Relaxed structures from a DFT study of an extra F atom in amorphous MoN

They can include metastable forms, forms that only their symmetry keeps from distorting, and reference structures, such as a clean host or a free molecule. Many lattices were held, and may come from another functional. Learned potentials proposed many of the starting structures, and made any amorphous part.

A cell of the glass after its guest was taken out (56 Mo and 56 N atoms), relaxed in r2SCAN:
112
Lattice="10.7086 -0.1 0.0716 -0.1026 10.9408 0.0457 0.0728 0.0452 10.838" pbc="T T T"
N 0.349 8.367 0.04
Mo 4.888 2.885 0.13
N 6.427 4.061 0.08
Mo 5.612 8.144 0.114
N 1.726 2.443 0.496
Mo 2.806 4.17 0.582
Mo 10.307 4.796 0.611
N 1.997 10.682 0.71
Mo 1.929 6.903 0.817
Mo 10.476 2.084 0.939
N 3.661 8.137 1.068
Mo 8.003 10.803 1.056
Mo 7.503 2.698 1.173
N 6.228 6.562 1.532
N 8.426 4.669 1.568
N 6.21 9.705 1.582
Mo 7.669 8.126 1.729
N 3.906 2.81 1.926
Mo 2.447 1.247 2.038
N 0.431 3.89 2.007
N 3.204 5.7 1.967
N 8.861 1.425 2.144
N 0.415 6.381 2.051
Mo 10.355 8.123 2.083
Mo 2.698 9.353 2.453
N 8.779 9.632 2.678
N 4.019 0.063 2.777
N 6.498 3.404 2.808
Mo 4.643 6.98 2.754
N 0.704 9.67 2.766
Mo 6.978 5.27 2.987
N 8.711 6.908 3
Mo 10.315 0.204 3.054
Mo 5.316 1.802 3.163
Mo 9.735 5.062 3.156
Mo 3.876 4.291 3.41
Mo 2.094 6.653 3.575
Mo 0.93 3.039 3.698
Mo 5.309 9.711 3.706
N 1.403 1.021 3.751
Mo 7.874 2.06 3.865
N 6.636 0.39 4.056
N 9.575 3.271 4.103
N 2.058 4.622 4.328
N 6.566 8.224 4.362
N 3.99 6.497 4.594
Mo 8.024 9.833 4.611
Mo 3.108 0.321 4.723
Mo 1.015 9.093 4.662
N 9.224 0.64 4.827
N 4.999 3.11 4.887
N 7.114 5.273 5.024
N 9.749 5.795 5.071
Mo 8.205 7.255 5.065
Mo 3.508 8.383 5.138
N 9.704 8.67 5.087
Mo 5.189 5.169 5.505
Mo 3.078 3.238 5.603
Mo 8.552 3.982 5.644
Mo 0.323 0.889 5.677
Mo 5.835 1.261 5.735
Mo 0.751 5.468 5.668
N 1.511 7.355 5.673
N 1.129 2.64 5.807
N 7.436 2.347 5.963
N 1.535 10.404 6.146
Mo 5.982 8.87 6.265
N 3.881 1.268 6.462
Mo 8.438 0.589 6.883
N 3.892 4.526 7.029
N 8.435 6.891 7.042
Mo 9.029 8.927 7.021
N 4.04 9.17 6.967
N 5.53 6.77 7.067
N 6.289 10.801 7.216
Mo 2.036 8.652 7.387
Mo 0.354 3.485 7.453
N 10.194 1.399 7.622
N 9.017 3.799 7.675
N 0.458 5.614 7.69
N 0.021 8.716 7.987
Mo 4.434 0.075 8.136
Mo 4.069 2.662 8.178
N 6.013 3.114 8.228
Mo 0.412 10.737 8.152
Mo 5.487 5.12 8.341
Mo 9.128 5.648 8.328
Mo 2.296 4.831 8.397
N 2.719 6.862 8.37
Mo 7.09 7.479 8.424
N 1.898 2.692 8.522
Mo 4.436 7.879 8.544
N 2.364 10.429 8.689
Mo 7.065 10.027 8.877
Mo 7.591 3.447 9.229
Mo 0.837 7.113 9.203
Mo 9.188 1.17 9.44
N 3.997 4.248 9.664
N 5.655 6.571 9.719
Mo 2.36 1.282 9.815
N 4.439 1.318 9.811
N 4.551 9.57 9.832
N 8.754 10.228 10.111
N 9.445 6.258 10.194
N 1.448 5.301 10.307
N 7.304 1.399 10.376
N 9.349 3.053 10.431
Mo 2.58 9.131 10.374
Mo 9.012 8.275 10.5
Mo 7.394 5.923 10.697
Mo 5.783 0.084 10.829
Mo 0.125 10.515 10.843
